Relaxed structures from a DFT study of H2O adsorbed on fluorinated α-Al2O3(0001), with 15.3 bridging F per nm²

They can include metastable forms and reference structures, such as a clean host or a free molecule. Learned potentials proposed many of the starting structures, and made any amorphous part.

A slab (Al42F42H2O43), relaxed in r2SCAN+rVV10 with the first 28 atoms held:
129
Lattice="12.5758 0 0 -6.2879 10.891 0 0 0 23" pbc="T T F"
F 10.91 0.639 5
F 1.387 1.123 5.001
F 3.873 1.349 5.001
F 6.419 2.195 5.001
F 9.472 2.679 5
F -0.618 2.905 5
F 1.928 3.751 5
F 4.981 4.235 5
F 7.466 4.461 5
F -2.563 5.307 5
F 0.489 5.791 5
F 2.975 6.017 5
F 5.521 6.863 5
F -4.002 7.347 5
F -1.516 7.573 5
F 1.03 8.419 5.001
F 4.082 8.903 5
F 6.568 9.129 5
F -3.462 9.975 5
F -0.409 10.459 5
F 2.077 10.684 5
Al 5.391 1.038 5.824
Al 0.899 2.593 5.824
Al 8.984 4.149 5.824
Al 4.492 5.705 5.824
Al 0.001 7.261 5.824
Al -4.49 8.817 5.824
Al 3.594 10.373 5.824
Al 2.696 0.519 6.153
Al 10.779 2.074 6.153
Al 6.29 3.63 6.153
Al 1.797 5.186 6.152
Al -2.694 6.742 6.152
Al 5.39 8.298 6.151
Al 0.899 9.855 6.153
O 4.279 0.077 7.065
O 6.779 0.557 7.068
O 9.604 0.924 7.068
O -0.211 1.632 7.065
O 2.287 2.112 7.066
O 5.114 2.48 7.066
O 7.874 3.187 7.068
O 10.372 3.667 7.066
O 0.622 4.036 7.066
O 3.381 4.744 7.066
O 5.879 5.224 7.065
O 8.707 5.592 7.065
O -1.11 6.299 7.066
O 1.388 6.779 7.066
O 4.214 7.148 7.065
O 6.975 7.856 7.065
O -3.103 8.336 7.065
O -0.276 8.703 7.066
O 2.483 9.412 7.066
O 4.982 9.89 7.064
O -4.768 10.259 7.065
Al 0 0 7.878
Al 8.085 1.556 7.896
Al 3.595 3.112 7.88
Al -0.898 4.667 7.879
Al 7.187 6.223 7.878
Al 2.695 7.78 7.88
Al -1.795 9.336 7.88
Al 5.393 1.037 8.427
Al 0.901 2.593 8.425
Al 8.982 4.147 8.426
Al 4.492 5.707 8.424
Al 0 7.261 8.425
Al -4.49 8.817 8.425
Al 3.592 10.374 8.426
O 8.363 0.114 9.245
O 11.194 0.482 9.236
O 1.115 0.961 9.241
O 3.871 1.669 9.242
O 6.698 2.038 9.247
O 9.196 2.518 9.246
O -0.62 3.224 9.241
O 2.206 3.594 9.242
O 4.705 4.075 9.239
O 7.461 4.785 9.236
O -2.287 5.149 9.243
O 0.214 5.628 9.242
O 2.972 6.337 9.242
O 5.797 6.709 9.24
O 8.299 7.185 9.242
O -1.521 7.889 9.241
O 1.308 8.261 9.241
O 3.807 8.742 9.242
O 6.566 9.447 9.241
O -3.185 9.817 9.242
O -0.687 10.292 9.238
Al 2.698 0.518 10.162
Al 10.781 2.072 10.152
Al 6.288 3.633 10.156
Al 1.798 5.186 10.162
Al -2.695 6.741 10.161
Al 5.389 8.3 10.161
Al 0.897 9.854 10.159
Al 0.004 0.001 10.471
Al 8.082 1.555 10.51
Al 3.596 3.112 10.476
Al -0.898 4.666 10.474
Al 7.185 6.226 10.471
Al 2.694 7.78 10.475
Al -1.796 9.333 10.475
F 7.036 0.391 11.297
F 9.62 1.225 11.296
F -0.48 1.47 11.306
F 2.567 1.957 11.311
F 5.112 2.803 11.309
F 7.607 3.053 11.295
F -1.925 3.509 11.313
F 0.616 4.354 11.312
F 3.107 4.58 11.311
F 6.154 5.075 11.307
F 8.698 5.91 11.311
F -1.387 6.131 11.313
F 1.667 6.624 11.311
F 4.209 7.47 11.312
F 6.7 7.694 11.31
F -2.825 8.178 11.311
F -0.282 9.012 11.305
F 2.209 9.247 11.312
F 5.261 9.74 11.31
F -4.772 10.578 11.311
F -2.281 10.801 11.31
O 8.102 1.663 13.71
H 8.346 2.582 13.854
H 8.863 1.162 14.015

A slab (Al42F42H2O43), relaxed in r2SCAN+rVV10 with the first 28 atoms held:
129
Lattice="12.5758 0 0 -6.2879 10.891 0 0 0 23" pbc="T T F"
F 10.91 0.639 5
F 1.387 1.123 5.001
F 3.873 1.349 5.001
F 6.419 2.195 5.001
F 9.472 2.679 5
F -0.618 2.905 5
F 1.928 3.751 5
F 4.981 4.235 5
F 7.466 4.461 5
F -2.563 5.307 5
F 0.489 5.791 5
F 2.975 6.017 5
F 5.521 6.863 5
F -4.002 7.347 5
F -1.516 7.573 5
F 1.03 8.419 5.001
F 4.082 8.903 5
F 6.568 9.129 5
F -3.462 9.975 5
F -0.409 10.459 5
F 2.077 10.684 5
Al 5.391 1.038 5.824
Al 0.899 2.593 5.824
Al 8.984 4.149 5.824
Al 4.492 5.705 5.824
Al 0.001 7.261 5.824
Al -4.49 8.817 5.824
Al 3.594 10.373 5.824
Al 2.696 0.52 6.153
Al 10.78 2.075 6.152
Al 6.288 3.63 6.154
Al 1.798 5.186 6.153
Al -2.694 6.742 6.152
Al 5.391 8.298 6.151
Al 0.899 9.854 6.152
O 4.28 0.076 7.066
O 6.778 0.555 7.065
O 9.605 0.924 7.066
O -0.212 1.632 7.065
O 2.287 2.113 7.068
O 5.113 2.48 7.068
O 7.874 3.188 7.065
O 10.372 3.668 7.065
O 0.622 4.036 7.066
O 3.382 4.743 7.068
O 5.88 5.223 7.066
O 8.707 5.592 7.066
O -1.11 6.3 7.066
O 1.388 6.78 7.065
O 4.216 7.148 7.064
O 6.975 7.855 7.066
O -3.103 8.335 7.066
O -0.277 8.704 7.066
O 2.483 9.412 7.066
O 4.982 9.891 7.065
O -4.768 10.258 7.065
Al 0.001 0.001 7.878
Al 8.085 1.556 7.88
Al 3.594 3.112 7.896
Al -0.897 4.668 7.879
Al 7.187 6.222 7.881
Al 2.696 7.779 7.878
Al -1.796 9.336 7.88
Al 5.39 1.04 8.427
Al 0.902 2.593 8.426
Al 8.984 4.149 8.425
Al 4.492 5.703 8.426
Al 0 7.263 8.425
Al -4.492 8.815 8.424
Al 3.594 10.373 8.425
O 8.363 0.112 9.242
O 11.188 0.482 9.241
O 1.11 0.957 9.236
O 3.871 1.669 9.245
O 6.703 2.038 9.237
O 9.201 2.517 9.241
O -0.619 3.224 9.243
O 2.206 3.593 9.247
O 4.704 4.074 9.246
O 7.464 4.781 9.24
O -2.285 5.15 9.242
O 0.214 5.629 9.241
O 2.97 6.341 9.237
O 5.798 6.705 9.242
O 8.299 7.184 9.242
O -1.519 7.892 9.242
O 1.306 8.264 9.241
O 3.807 8.741 9.241
O 6.564 9.445 9.241
O -3.184 9.816 9.24
O -0.685 10.297 9.242
Al 2.694 0.518 10.153
Al 10.782 2.074 10.161
Al 6.29 3.629 10.161
Al 1.798 5.189 10.152
Al -2.695 6.742 10.162
Al 5.39 8.296 10.162
Al 0.899 9.856 10.162
Al 8.088 1.557 10.475
Al 3.597 3.112 10.51
Al -0.897 4.668 10.474
Al 7.186 6.221 10.476
Al 2.694 7.781 10.473
Al -1.796 9.336 10.474
Al 6.288 10.888 10.472
F 7.058 0.403 11.31
F 9.602 1.242 11.31
F -0.482 1.466 11.311
F 2.541 1.947 11.296
F 5.128 2.778 11.294
F 7.609 3.028 11.306
F -1.921 3.512 11.313
F 0.618 4.358 11.314
F 3.108 4.605 11.298
F 6.159 5.066 11.309
F 8.702 5.911 11.311
F -1.383 6.135 11.311
F 1.662 6.628 11.306
F 4.207 7.466 11.31
F 6.7 7.69 11.311
F -2.823 8.181 11.312
F -0.283 9.025 11.312
F 2.209 9.248 11.311
F 5.26 9.735 11.311
F -4.774 10.572 11.307
F -2.287 10.803 11.312
O 3.547 3.176 13.709
H 2.787 3.746 13.857
H 3.267 2.314 14.03

A slab (Al42F42H2O43), relaxed in r2SCAN+rVV10 with the first 28 atoms held:
129
Lattice="12.5758 0 0 -6.2879 10.891 0 0 0 23" pbc="T T F"
F 10.91 0.639 5
F 1.387 1.123 5.001
F 3.873 1.349 5.001
F 6.419 2.195 5.001
F 9.472 2.679 5
F -0.618 2.905 5
F 1.928 3.751 5
F 4.981 4.235 5
F 7.466 4.461 5
F -2.563 5.307 5
F 0.489 5.791 5
F 2.975 6.017 5
F 5.521 6.863 5
F -4.002 7.347 5
F -1.516 7.573 5
F 1.03 8.419 5.001
F 4.082 8.903 5
F 6.568 9.129 5
F -3.462 9.975 5
F -0.409 10.459 5
F 2.077 10.684 5
Al 5.391 1.038 5.824
Al 0.899 2.593 5.824
Al 8.984 4.149 5.824
Al 4.492 5.705 5.824
Al 0.001 7.261 5.824
Al -4.49 8.817 5.824
Al 3.594 10.373 5.824
Al 2.696 0.519 6.152
Al 10.779 2.074 6.153
Al 6.29 3.63 6.153
Al 1.797 5.186 6.152
Al -2.694 6.742 6.151
Al 5.39 8.298 6.151
Al 0.899 9.855 6.153
O 4.279 0.077 7.065
O 6.779 0.557 7.068
O 9.604 0.924 7.068
O -0.211 1.632 7.065
O 2.287 2.113 7.066
O 5.114 2.481 7.066
O 7.873 3.187 7.068
O 10.372 3.667 7.066
O 0.622 4.036 7.066
O 3.381 4.744 7.065
O 5.879 5.225 7.065
O 8.707 5.592 7.064
O -1.11 6.299 7.066
O 1.388 6.779 7.066
O 4.214 7.148 7.065
O 6.975 7.856 7.065
O -3.103 8.336 7.065
O -0.276 8.703 7.065
O 2.483 9.412 7.066
O 4.982 9.891 7.064
O -4.768 10.259 7.065
Al 0 0 7.878
Al 8.085 1.556 7.895
Al 3.595 3.112 7.88
Al -0.897 4.668 7.879
Al 7.187 6.223 7.878
Al 2.695 7.78 7.88
Al -1.795 9.336 7.88
Al 5.393 1.037 8.427
Al 0.901 2.593 8.425
Al 8.982 4.147 8.426
Al 4.491 5.707 8.424
Al 0 7.261 8.425
Al -4.49 8.817 8.425
Al 3.592 10.374 8.426
O 8.363 0.114 9.245
O 11.193 0.482 9.236
O 1.115 0.961 9.241
O 3.871 1.669 9.242
O 6.697 2.038 9.246
O 9.196 2.518 9.246
O -0.62 3.224 9.241
O 2.206 3.594 9.242
O 4.704 4.075 9.239
O 7.461 4.785 9.236
O -2.287 5.149 9.242
O 0.214 5.628 9.242
O 2.972 6.337 9.242
O 5.797 6.709 9.24
O 8.299 7.185 9.242
O -1.521 7.889 9.241
O 1.308 8.261 9.24
O 3.807 8.742 9.242
O 6.566 9.448 9.241
O -3.185 9.817 9.242
O -0.687 10.293 9.237
Al 2.698 0.518 10.162
Al 10.781 2.072 10.153
Al 6.288 3.633 10.155
Al 1.798 5.186 10.162
Al -2.695 6.742 10.161
Al 5.389 8.3 10.161
Al 0.897 9.854 10.16
Al 0.004 0.001 10.472
Al 8.082 1.555 10.509
Al 3.596 3.112 10.476
Al -0.898 4.666 10.474
Al 7.185 6.226 10.471
Al 2.694 7.781 10.475
Al -1.796 9.333 10.475
F 7.036 0.391 11.297
F 9.62 1.226 11.296
F -0.48 1.47 11.307
F 2.567 1.957 11.312
F 5.112 2.803 11.309
F 7.608 3.054 11.294
F -1.925 3.509 11.313
F 0.616 4.354 11.312
F 3.108 4.58 11.311
F 6.154 5.075 11.307
F 8.698 5.909 11.311
F -1.387 6.132 11.313
F 1.667 6.624 11.311
F 4.209 7.47 11.312
F 6.7 7.694 11.31
F -2.825 8.178 11.31
F -0.282 9.012 11.306
F 2.209 9.248 11.311
F 5.261 9.74 11.31
F -4.772 10.578 11.311
F -2.281 10.801 11.31
O 8.085 1.692 13.712
H 8.317 2.619 13.818
H 8.842 1.214 14.06

A slab (Al42F42H2O43), relaxed in r2SCAN+rVV10 with the first 28 atoms held:
129
Lattice="12.5758 0 0 -6.2879 10.891 0 0 0 23" pbc="T T F"
F 10.91 0.639 5
F 1.387 1.123 5.001
F 3.873 1.349 5.001
F 6.419 2.195 5.001
F 9.472 2.679 5
F -0.618 2.905 5
F 1.928 3.751 5
F 4.981 4.235 5
F 7.466 4.461 5
F -2.563 5.307 5
F 0.489 5.791 5
F 2.975 6.017 5
F 5.521 6.863 5
F -4.002 7.347 5
F -1.516 7.573 5
F 1.03 8.419 5.001
F 4.082 8.903 5
F 6.568 9.129 5
F -3.462 9.975 5
F -0.409 10.459 5
F 2.077 10.684 5
Al 5.391 1.038 5.824
Al 0.899 2.593 5.824
Al 8.984 4.149 5.824
Al 4.492 5.705 5.824
Al 0.001 7.261 5.824
Al -4.49 8.817 5.824
Al 3.594 10.373 5.824
Al 2.696 0.518 6.153
Al 10.78 2.074 6.153
Al 6.289 3.631 6.153
Al 1.797 5.187 6.152
Al -2.694 6.742 6.152
Al 5.39 8.298 6.152
Al 0.9 9.854 6.153
O 4.28 0.077 7.066
O 6.778 0.557 7.066
O 9.605 0.924 7.066
O -0.211 1.632 7.066
O 2.287 2.112 7.066
O 5.114 2.48 7.066
O 7.873 3.188 7.066
O 10.371 3.668 7.065
O 0.622 4.035 7.066
O 3.381 4.743 7.065
O 5.88 5.223 7.065
O 8.706 5.591 7.065
O -1.11 6.3 7.064
O 1.389 6.78 7.066
O 4.215 7.147 7.066
O 6.975 7.856 7.065
O -3.102 8.336 7.065
O -0.276 8.704 7.066
O 2.483 9.412 7.067
O 4.982 9.891 7.066
O -4.767 10.259 7.066
Al 0.001 -0.001 7.881
Al 8.086 1.556 7.881
Al 3.595 3.112 7.878
Al -0.898 4.668 7.879
Al 7.187 6.224 7.88
Al 2.696 7.78 7.887
Al -1.795 9.336 7.881
Al 5.391 1.037 8.426
Al 0.898 2.592 8.425
Al 8.983 4.149 8.425
Al 4.493 5.707 8.425
Al 0.001 7.262 8.425
Al -4.49 8.817 8.425
Al 3.593 10.372 8.427
O 8.361 0.114 9.241
O 11.188 0.482 9.241
O 1.113 0.962 9.242
O 3.87 1.669 9.242
O 6.696 2.039 9.242
O 9.197 2.517 9.242
O -0.622 3.224 9.241
O 2.206 3.595 9.243
O 4.705 4.074 9.243
O 7.463 4.78 9.242
O -2.286 5.15 9.241
O 0.211 5.627 9.237
O 2.972 6.335 9.242
O 5.802 6.706 9.237
O 8.301 7.184 9.24
O -1.519 7.892 9.241
O 1.308 8.261 9.243
O 3.807 8.74 9.242
O 6.566 9.449 9.24
O -3.184 9.818 9.242
O -0.684 10.296 9.242
Al 2.695 0.518 10.163
Al 10.779 2.074 10.163
Al 6.289 3.631 10.162
Al 1.793 5.189 10.152
Al -2.693 6.742 10.162
Al 5.392 8.298 10.159
Al 0.901 9.853 10.165
Al 8.084 1.556 10.477
Al 3.594 3.111 10.472
Al -0.898 4.666 10.474
Al 7.189 6.225 10.475
Al 2.696 7.78 10.491
Al -1.795 9.336 10.476
Al 6.287 10.89 10.477
F 7.054 0.402 11.31
F 9.599 1.243 11.31
F -0.485 1.468 11.311
F 2.565 1.959 11.311
F 5.106 2.803 11.314
F 7.598 3.025 11.311
F -1.925 3.513 11.311
F 0.618 4.352 11.307
F 3.109 4.582 11.318
F 6.155 5.072 11.311
F 8.703 5.909 11.309
F -1.382 6.135 11.309
F 1.651 6.619 11.296
F 4.222 7.449 11.294
F 6.705 7.694 11.306
F -2.824 8.18 11.31
F -0.282 9.022 11.311
F 2.211 9.253 11.31
F 5.258 9.733 11.307
F -4.773 10.578 11.311
F -2.282 10.805 11.31
H 3.533 6.009 13.298
O 3.244 6.732 13.862
H 2.579 6.338 14.432
